Relaxed structures: Pnma YScO3(001) on Pnma CaZrO3(001)

1 cell of YScO3(001) on 1 of CaZrO3(001), with [100] along [100]; the film is strained by +1.4% and +0.9% in the plane and −0.8% along its normal. The learned potential PET-MAD placed the film on the substrate, for up to three pairs of terminations. DFT then relaxed up to 6 Å on each side of the interface, with the rest of the substrate held and the rest of the film rigid, and the same atoms of each slab alone.

The interface (14 Ca, 84 O, 14 Sc, 14 Y and 14 Zr atoms), relaxed in r2SCAN+rVV10:
140
Lattice="5.7655 0 0 0 7.9986 0 0 0 50.4" pbc="T T F"
O 2.029 0.068 6.662
O 2.03 3.935 6.664
O 5.543 6.001 6.853
Ca 3.173 6.002 7.171
Ca 3.115 2.001 7.384
O 5.495 2.001 7.451
Zr 0.277 4.067 7.49
Zr 0.278 7.933 7.489
O 4.092 4.366 8.592
O 4.093 7.634 8.593
O 1.03 4.343 9.295
O 1.03 7.654 9.294
O 2.599 2 9.617
Zr 2.924 0.001 10.224
Zr 2.924 3.998 10.224
Ca 5.446 5.999 10.207
Ca 0.325 2 10.382
O 3.122 5.999 10.837
O 4.588 0.486 11.379
O 4.587 3.514 11.38
O 1.732 0.454 11.944
O 1.732 3.545 11.944
O 0.239 5.999 12.443
Zr 0 0 13.04
Ca 3.185 2 12.965
Zr 0 3.999 13.04
Ca 2.581 5.999 13.115
O 5.527 2 13.637
O 4.034 4.454 14.136
O 4.034 7.544 14.136
O 1.151 4.454 14.73
O 1.151 7.544 14.73
O 2.644 2 15.229
Zr 2.883 0 15.826
Zr 2.883 3.999 15.826
Ca 5.464 5.999 15.751
Ca 0.302 2 15.901
O 3.122 5.999 16.424
O 4.615 0.454 16.922
O 4.615 3.545 16.922
O 1.732 0.454 17.516
O 1.732 3.545 17.516
O 0.239 5.999 18.015
Ca 3.185 2 18.537
Zr 0 0 18.612
Zr 0 3.999 18.612
Ca 2.581 5.999 18.687
O 5.527 2 19.209
O 4.034 4.454 19.709
O 4.034 7.544 19.709
O 1.148 4.457 20.3
O 1.149 7.539 20.299
O 2.634 2 20.785
Ca 5.458 6 21.297
Zr 2.878 0.002 21.396
Zr 2.878 3.999 21.397
Ca 0.303 2.003 21.456
O 3.13 5.999 21.995
O 4.607 0.484 22.485
O 4.604 3.514 22.488
O 1.73 0.465 23.079
O 1.727 3.532 23.077
O 0.253 5.999 23.541
Ca 3.17 2.001 24.101
Zr 5.752 4.007 24.157
Zr 5.753 7.992 24.155
Ca 2.569 6.001 24.264
O 5.519 2 24.846
O 4.069 4.536 25.251
O 4.069 7.463 25.25
O 1.076 4.487 25.873
O 1.075 7.513 25.873
O 2.55 2 26.277
Y 5.373 6.001 26.798
Sc 2.883 0.011 26.874
Sc 2.882 3.988 26.873
Y 0.392 1.997 27.04
O 3.197 5.999 27.568
O 4.64 0.54 27.911
O 4.638 3.454 27.912
O 1.753 0.535 28.554
O 1.753 3.464 28.554
O 0.316 5.998 28.888
Y 3.249 2 29.434
Sc 5.756 4 29.576
Sc 5.756 7.996 29.578
Y 2.502 5.997 29.679
O 5.432 1.998 30.252
O 3.996 4.549 30.584
O 3.997 7.444 30.585
O 1.113 4.542 31.232
O 1.113 7.453 31.232
O 2.551 1.998 31.552
Y 5.391 5.997 32.133
Sc 2.882 3.997 32.245
Sc 2.882 7.997 32.245
Y 0.373 1.998 32.358
O 3.213 5.997 32.938
O 4.65 0.543 33.259
O 4.65 3.453 33.259
O 1.767 0.544 33.918
O 1.767 3.452 33.918
O 0.33 5.997 34.239
Y 3.255 1.998 34.819
Sc 5.765 0 34.932
Sc 5.765 3.996 34.932
Y 2.508 5.997 35.044
O 5.434 1.998 35.624
O 3.997 4.543 35.945
O 3.995 7.453 35.944
O 1.113 4.542 36.605
O 1.113 7.453 36.605
O 2.551 1.998 36.925
Y 5.391 5.997 37.505
Sc 2.882 3.997 37.617
Sc 2.882 7.997 37.618
Y 0.373 1.998 37.731
O 3.213 5.997 38.31
O 4.65 0.543 38.631
O 4.65 3.453 38.631
O 1.763 0.589 39.265
O 1.763 3.411 39.264
O 0.342 5.997 39.602
Y 3.271 2 40.174
Sc 0.042 4.014 40.29
Sc 0.043 7.979 40.289
Y 2.512 5.993 40.475
O 5.43 1.997 40.963
O 3.977 4.431 41.214
O 3.982 7.55 41.216
O 1.21 4.556 41.922
O 1.215 7.434 41.92
O 2.509 1.997 42.689
Y 0.216 2 43.031
Sc 3.113 4.035 42.968
Y 5.49 6 42.961
Sc 3.114 7.959 42.963
O 3.237 5.997 43.443
O 4.976 0.195 43.739
O 4.973 3.798 43.743

The strained slab of Pnma YScO3(001) alone (42 O, 14 Sc and 14 Y atoms), relaxed in r2SCAN+rVV10:
70
Lattice="5.7655 0 0 0 7.9986 0 0 0 30.72" pbc="T T F"
O 0.802 4.202 6.561
O 0.802 7.789 6.562
O 2.526 1.996 6.853
Sc 2.658 0.035 7.338
Y 0.288 1.998 7.329
Sc 2.658 3.957 7.339
Y 5.544 5.996 7.255
O 3.253 5.995 7.629
O 4.55 0.555 8.358
O 4.548 3.439 8.358
O 1.79 0.442 9.084
O 1.784 3.542 9.081
O 0.337 5.995 9.322
Y 3.257 1.995 9.825
Sc 5.722 0.013 10
Sc 5.721 3.98 10
Y 2.489 5.999 10.116
O 5.425 1.997 10.68
O 4 4.582 11.017
O 4.001 7.412 11.017
O 1.112 4.541 11.659
O 1.111 7.452 11.659
O 2.549 1.997 11.979
Y 5.39 5.996 12.559
Sc 2.88 3.996 12.672
Sc 2.881 7.996 12.672
Y 0.371 1.997 12.785
O 3.211 5.996 13.364
O 4.649 0.542 13.685
O 4.649 3.452 13.685
O 1.766 0.543 14.345
O 1.766 3.451 14.345
O 0.329 5.996 14.666
Y 3.253 1.997 15.245
Sc 5.763 3.995 15.359
Sc 5.763 7.997 15.358
Y 2.507 5.996 15.471
O 5.432 1.997 16.051
O 3.995 4.542 16.372
O 3.993 7.452 16.371
O 1.112 4.541 17.031
O 1.111 7.452 17.032
O 2.549 1.997 17.352
Y 5.39 5.996 17.932
Sc 2.88 3.996 18.044
Sc 2.881 7.996 18.044
Y 0.371 1.997 18.157
O 3.211 5.996 18.737
O 4.649 0.542 19.058
O 4.649 3.452 19.058
O 1.761 0.588 19.691
O 1.761 3.41 19.691
O 0.34 5.996 20.029
Y 3.27 1.999 20.601
Sc 0.04 4.013 20.717
Sc 0.042 7.978 20.716
Y 2.51 5.992 20.902
O 5.428 1.996 21.389
O 3.975 4.43 21.641
O 3.98 7.548 21.643
O 1.208 4.555 22.349
O 1.214 7.433 22.347
O 2.507 1.996 23.116
Sc 3.112 4.034 23.395
Y 5.488 5.999 23.387
Sc 3.112 7.957 23.389
Y 0.214 1.999 23.458
O 3.236 5.996 23.869
O 4.974 0.194 24.166
O 4.972 3.797 24.17
